Relaxed structures from a DFT study of these cases:
- interstitial H in ZrB2 (P6/mmm)
- a neutral B vacancy in ZrB2 (P6/mmm)
- H trapped at a vacancy of B in ZrB2 (P6/mmm)
- a neutral Zr vacancy in ZrB2 (P6/mmm)
- H trapped at a vacancy of Zr in ZrB2 (P6/mmm)
- H migration by the interstitial mechanism in ZrB2 (P6/mmm)

They can include metastable forms, forms that only their symmetry keeps from distorting, and reference structures, such as a clean host or a free molecule. Many lattices were held, and may come from another functional. Learned potentials proposed many of the starting structures, and made any amorphous part.

A supercell (128 B, 1 H and 63 Zr atoms), relaxed in r2SCAN:
192
Lattice="6.3352 -10.9729 0 -12.6704 0 0 0 0 -14.2039" pbc="T T T"
H -1.253 -0.729 -13.748
B -1.542 -0.891 -12.469
B -4.778 -10.073 -12.446
B -1.595 -10.06 -12.43
B 1.587 -10.058 -12.433
B 4.766 -10.025 -12.398
B -6.336 -9.166 -12.442
B -3.181 -9.152 -12.423
B -0.001 -9.145 -12.431
B 3.177 -9.143 -12.422
B -6.335 -7.326 -12.423
B -3.175 -7.322 -12.43
B -0.001 -7.315 -12.431
B 3.172 -7.317 -12.43
B -7.915 -6.408 -12.43
B -4.754 -6.41 -12.43
B -1.584 -6.402 -12.43
B 1.585 -6.4 -12.43
B -7.919 -4.572 -12.43
B -4.752 -4.574 -12.43
B -1.582 -4.569 -12.432
B 1.584 -4.567 -12.43
B -9.507 -3.652 -12.43
B -6.335 -3.658 -12.433
B -3.165 -3.659 -12.431
B 0.006 -3.651 -12.422
B -9.513 -1.823 -12.423
B -6.338 -1.827 -12.431
B -3.172 -1.831 -12.42
B 0.036 -1.833 -12.398
B -11.105 -0.905 -12.439
B -7.929 -0.913 -12.431
B -4.75 -0.913 -12.431
Zr 3.171 -10.968 -10.665
Zr -4.754 -8.235 -10.654
Zr -1.583 -8.231 -10.653
Zr 1.583 -8.229 -10.652
Zr -9.502 -5.486 -10.656
Zr -6.335 -5.484 -10.651
Zr -3.168 -5.487 -10.657
Zr 0.001 -5.487 -10.651
Zr -7.916 -2.744 -10.652
Zr -4.747 -2.74 -10.658
Zr -1.578 -2.743 -10.666
Zr -9.509 -0.001 -10.654
Zr -6.335 0 -10.658
Zr -6.332 -10.971 -10.643
Zr -7.918 -8.226 -10.647
Zr -11.081 -2.744 -10.646
B -4.751 -10.057 -8.877
B -1.584 -10.059 -8.879
B 1.584 -10.058 -8.879
B 4.751 -10.058 -8.876
B -6.335 -9.144 -8.877
B -3.167 -9.144 -8.877
B 0.001 -9.146 -8.878
B 3.169 -9.145 -8.879
B -6.335 -7.313 -8.876
B -3.168 -7.315 -8.879
B -0.001 -7.315 -8.879
B 3.166 -7.314 -8.876
B -7.918 -6.399 -8.876
B -4.75 -6.4 -8.879
B -1.584 -6.4 -8.878
B 1.585 -6.401 -8.877
B -7.919 -4.572 -8.876
B -4.75 -4.571 -8.878
B -1.584 -4.571 -8.88
B 1.584 -4.573 -8.876
B -9.5 -3.659 -8.876
B -6.334 -3.658 -8.878
B -3.166 -3.656 -8.882
B 0 -3.657 -8.879
B -9.501 -1.829 -8.876
B -6.334 -1.827 -8.878
B -3.167 -1.828 -8.878
B -0.001 -1.829 -8.876
B -11.085 -0.915 -8.877
B -7.917 -0.914 -8.879
B -4.749 -0.914 -8.882
B -1.583 -0.915 -8.883
Zr -4.751 -8.229 -7.102
Zr -1.584 -8.229 -7.102
Zr 1.583 -8.23 -7.102
Zr 4.751 -8.229 -7.101
Zr -6.334 -5.485 -7.101
Zr -3.168 -5.487 -7.103
Zr -0.001 -5.488 -7.102
Zr 3.167 -5.487 -7.101
Zr -7.918 -2.743 -7.101
Zr -4.751 -2.743 -7.103
Zr -1.584 -2.743 -7.103
Zr 1.585 -2.744 -7.101
Zr -9.501 0 -7.102
Zr -6.335 0 -7.102
Zr -3.168 0 -7.103
Zr -0.001 0 -7.103
B -4.752 -10.058 -5.327
B -1.585 -10.059 -5.325
B 1.583 -10.059 -5.326
B 4.75 -10.059 -5.326
B -6.335 -9.144 -5.326
B -3.168 -9.145 -5.326
B 0 -9.146 -5.326
B 3.167 -9.145 -5.327
B -6.336 -7.314 -5.326
B -3.169 -7.315 -5.324
B -0.001 -7.315 -5.325
B 3.167 -7.315 -5.324
B -7.919 -6.401 -5.325
B -4.751 -6.401 -5.325
B -1.585 -6.401 -5.327
B 1.585 -6.401 -5.326
B -7.92 -4.572 -5.326
B -4.751 -4.572 -5.326
B -1.585 -4.572 -5.326
B 1.583 -4.572 -5.324
B -9.502 -3.658 -5.325
B -6.335 -3.658 -5.324
B -3.167 -3.658 -5.326
B 0 -3.659 -5.327
B -9.503 -1.829 -5.325
B -6.335 -1.828 -5.325
B -3.168 -1.829 -5.327
B -0.001 -1.829 -5.327
B -11.086 -0.915 -5.326
B -7.919 -0.915 -5.325
B -4.751 -0.915 -5.326
B -1.584 -0.916 -5.328
Zr 3.17 -10.972 -3.55
Zr -1.584 -8.231 -3.552
Zr 1.583 -8.229 -3.551
Zr -6.336 -5.486 -3.551
Zr 0.001 -5.488 -3.552
Zr -7.918 -2.744 -3.551
Zr 0.001 0.001 -3.563
Zr -4.755 -8.234 -3.549
Zr 4.753 -8.235 -3.548
Zr -3.169 -5.488 -3.547
Zr 3.167 -5.487 -3.546
Zr -4.751 -2.742 -3.549
Zr -1.582 -2.742 -3.55
Zr 1.581 -2.739 -3.549
Zr -9.509 -0.001 -3.549
Zr -6.337 0 -3.546
B -4.778 -10.073 -1.761
B -1.595 -10.061 -1.773
B 1.587 -10.059 -1.775
B 4.772 -10.069 -1.766
B -6.336 -9.173 -1.758
B -3.182 -9.153 -1.779
B 3.176 -9.15 -1.781
B -0.003 -9.145 -1.774
B -6.336 -7.329 -1.78
B -3.176 -7.323 -1.774
B -0.002 -7.316 -1.773
B 3.172 -7.321 -1.773
B -7.916 -6.41 -1.773
B -4.754 -6.411 -1.774
B -1.586 -6.404 -1.774
B 1.584 -6.401 -1.774
B -7.921 -4.573 -1.773
B -4.752 -4.573 -1.774
B -1.583 -4.569 -1.776
B 1.581 -4.565 -1.773
B -9.509 -3.652 -1.773
B -6.335 -3.658 -1.772
B -3.162 -3.656 -1.774
B 0 -3.648 -1.782
B -9.516 -1.823 -1.78
B -6.337 -1.828 -1.773
B -3.156 -1.822 -1.783
B 0 -1.806 -1.765
B -11.112 -0.902 -1.761
B -7.929 -0.913 -1.773
B -4.746 -0.912 -1.774
B -1.561 -0.902 -1.783
Zr 3.196 -10.968 -0.003
Zr -7.9 -8.26 0
Zr -4.774 -8.265 0.001
Zr -1.593 -8.235 0
Zr 1.59 -8.232 -0.001
Zr -6.335 -5.496 0
Zr -3.169 -5.488 0
Zr 0.001 -5.48 -0.001
Zr 3.167 -5.487 0
Zr -7.928 -2.739 0
Zr -4.745 -2.74 0
Zr -1.565 -2.721 -0.004
Zr 1.566 -2.712 0
Zr -9.546 -0.001 0.001
Zr -6.337 0 0

A supercell (128 B, 1 H and 63 Zr atoms), relaxed in r2SCAN:
192
Lattice="6.3352 -10.9729 0 -12.6704 0 0 0 0 -14.2039" pbc="T T T"
Zr -3.125 0 -14.202
H -5.082 -10.965 -13.436
B -1.587 -10.06 -12.434
B 1.593 -10.06 -12.43
B 4.775 -10.071 -12.439
B -4.79 -10.037 -12.425
B -6.349 -9.152 -12.425
B -3.175 -9.154 -12.435
B 3.179 -9.151 -12.423
B 0 -9.145 -12.431
B -6.338 -7.323 -12.422
B -3.177 -7.32 -12.432
B -0.002 -7.315 -12.432
B 3.173 -7.322 -12.43
B -7.918 -6.408 -12.43
B -4.755 -6.407 -12.431
B -1.586 -6.402 -12.431
B 1.583 -6.401 -12.431
B -7.922 -4.571 -12.432
B -4.752 -4.571 -12.43
B -1.584 -4.565 -12.43
B 1.579 -4.565 -12.431
B -9.512 -3.652 -12.433
B -6.336 -3.657 -12.432
B -3.162 -3.651 -12.43
B -0.003 -3.649 -12.423
B -9.512 -1.818 -12.435
B -6.335 -1.827 -12.431
B -3.157 -1.822 -12.422
B -0.015 -1.819 -12.426
B -11.124 -0.935 -12.425
B -7.922 -0.912 -12.434
B -4.741 -0.913 -12.43
B -1.56 -0.901 -12.442
Zr -1.589 -8.234 -10.655
Zr 1.581 -8.229 -10.653
Zr 4.75 -8.232 -10.651
Zr -6.339 -5.484 -10.651
Zr -3.169 -5.486 -10.657
Zr -0.002 -5.489 -10.652
Zr 3.166 -5.486 -10.658
Zr -7.924 -2.74 -10.656
Zr -4.754 -2.742 -10.652
Zr -1.584 -2.74 -10.651
Zr -9.515 0 -10.666
Zr -6.337 0 -10.658
Zr -3.162 0.001 -10.653
Zr -4.758 -8.221 -10.646
Zr 1.577 -2.751 -10.645
Zr -0.008 0 -10.629
B -4.753 -10.057 -8.876
B -1.587 -10.058 -8.881
B 1.581 -10.058 -8.879
B 4.747 -10.056 -8.874
B -6.337 -9.142 -8.873
B -3.169 -9.145 -8.876
B -0.002 -9.145 -8.879
B 3.165 -9.143 -8.876
B -6.338 -7.313 -8.875
B -3.169 -7.315 -8.878
B -0.003 -7.315 -8.879
B 3.165 -7.314 -8.877
B -7.921 -6.399 -8.877
B -4.753 -6.4 -8.877
B -1.586 -6.401 -8.877
B 1.583 -6.401 -8.878
B -7.922 -4.571 -8.877
B -4.753 -4.572 -8.877
B -1.587 -4.573 -8.877
B 1.582 -4.572 -8.877
B -9.504 -3.657 -8.878
B -6.336 -3.657 -8.879
B -3.169 -3.658 -8.877
B -0.002 -3.659 -8.876
B -9.505 -1.827 -8.876
B -6.338 -1.827 -8.879
B -3.171 -1.829 -8.876
B -0.003 -1.83 -8.873
B -11.087 -0.915 -8.876
B -7.921 -0.914 -8.88
B -4.753 -0.914 -8.879
B -1.587 -0.916 -8.874
Zr -4.752 -8.229 -7.101
Zr -1.584 -8.229 -7.102
Zr 1.583 -8.229 -7.102
Zr 4.75 -8.228 -7.1
Zr -6.336 -5.484 -7.101
Zr -3.168 -5.486 -7.101
Zr -0.002 -5.488 -7.102
Zr 3.167 -5.486 -7.101
Zr -7.92 -2.742 -7.102
Zr -4.753 -2.744 -7.102
Zr -1.585 -2.743 -7.101
Zr 1.583 -2.744 -7.101
Zr -9.503 0.001 -7.103
Zr -6.336 0 -7.103
Zr -3.17 0 -7.101
Zr -0.001 0.001 -7.102
B -4.752 -10.057 -5.326
B -1.584 -10.058 -5.326
B 1.583 -10.058 -5.325
B 4.751 -10.058 -5.326
B -6.335 -9.144 -5.325
B -3.167 -9.144 -5.327
B 0 -9.145 -5.326
B 3.168 -9.144 -5.326
B -6.336 -7.314 -5.326
B -3.168 -7.314 -5.325
B -0.001 -7.315 -5.324
B 3.167 -7.314 -5.324
B -7.919 -6.401 -5.324
B -4.751 -6.401 -5.325
B -1.585 -6.4 -5.326
B 1.585 -6.4 -5.326
B -7.921 -4.572 -5.326
B -4.751 -4.572 -5.326
B -1.585 -4.571 -5.324
B 1.583 -4.572 -5.325
B -9.503 -3.658 -5.325
B -6.335 -3.658 -5.324
B -3.167 -3.658 -5.324
B 0 -3.658 -5.326
B -9.503 -1.828 -5.327
B -6.336 -1.827 -5.326
B -3.168 -1.829 -5.326
B -0.001 -1.829 -5.325
B -11.086 -0.915 -5.326
B -7.919 -0.914 -5.326
B -4.751 -0.914 -5.325
B -1.584 -0.915 -5.326
Zr -1.583 -8.23 -3.552
Zr 1.584 -8.229 -3.551
Zr -6.336 -5.486 -3.551
Zr 0.001 -5.487 -3.552
Zr -7.918 -2.744 -3.551
Zr -4.751 -2.743 -3.552
Zr -9.507 0 -3.55
Zr 0 0 -3.563
Zr -4.754 -8.232 -3.549
Zr 4.754 -8.235 -3.549
Zr -3.167 -5.486 -3.546
Zr 3.168 -5.487 -3.546
Zr -1.581 -2.738 -3.549
Zr 1.582 -2.739 -3.549
Zr -6.333 0 -3.548
Zr -3.161 0.001 -3.549
B -4.771 -10.069 -1.769
B -1.587 -10.059 -1.779
B 1.595 -10.06 -1.774
B 4.778 -10.072 -1.761
B -6.332 -9.173 -1.758
B 3.182 -9.151 -1.779
B -3.177 -9.149 -1.786
B 0.003 -9.145 -1.774
B -6.335 -7.328 -1.781
B -3.173 -7.319 -1.775
B 0.001 -7.315 -1.773
B 3.175 -7.322 -1.773
B -7.915 -6.41 -1.773
B -4.753 -6.407 -1.774
B -1.583 -6.4 -1.775
B 1.586 -6.401 -1.774
B -7.919 -4.573 -1.774
B -4.75 -4.571 -1.774
B -1.581 -4.563 -1.774
B 1.581 -4.565 -1.774
B -9.507 -3.653 -1.775
B -6.333 -3.658 -1.773
B -3.16 -3.651 -1.774
B 0.001 -3.645 -1.781
B -9.513 -1.823 -1.785
B -6.332 -1.828 -1.774
B -3.154 -1.821 -1.779
B 0.002 -1.799 -1.757
B -11.105 -0.902 -1.769
B -7.921 -0.913 -1.779
B -4.74 -0.912 -1.774
B -1.557 -0.9 -1.758
Zr -7.898 -8.263 0
Zr -4.771 -8.255 -0.006
Zr -1.589 -8.232 -0.003
Zr 1.593 -8.234 0
Zr -6.336 -5.494 -0.001
Zr -3.168 -5.486 0
Zr -0.001 -5.478 -0.001
Zr 3.168 -5.486 0
Zr -7.925 -2.74 -0.003
Zr -4.742 -2.738 0
Zr -1.564 -2.709 0
Zr 1.564 -2.718 -0.006
Zr -9.514 0.001 -0.018
Zr -6.333 0 -0.001
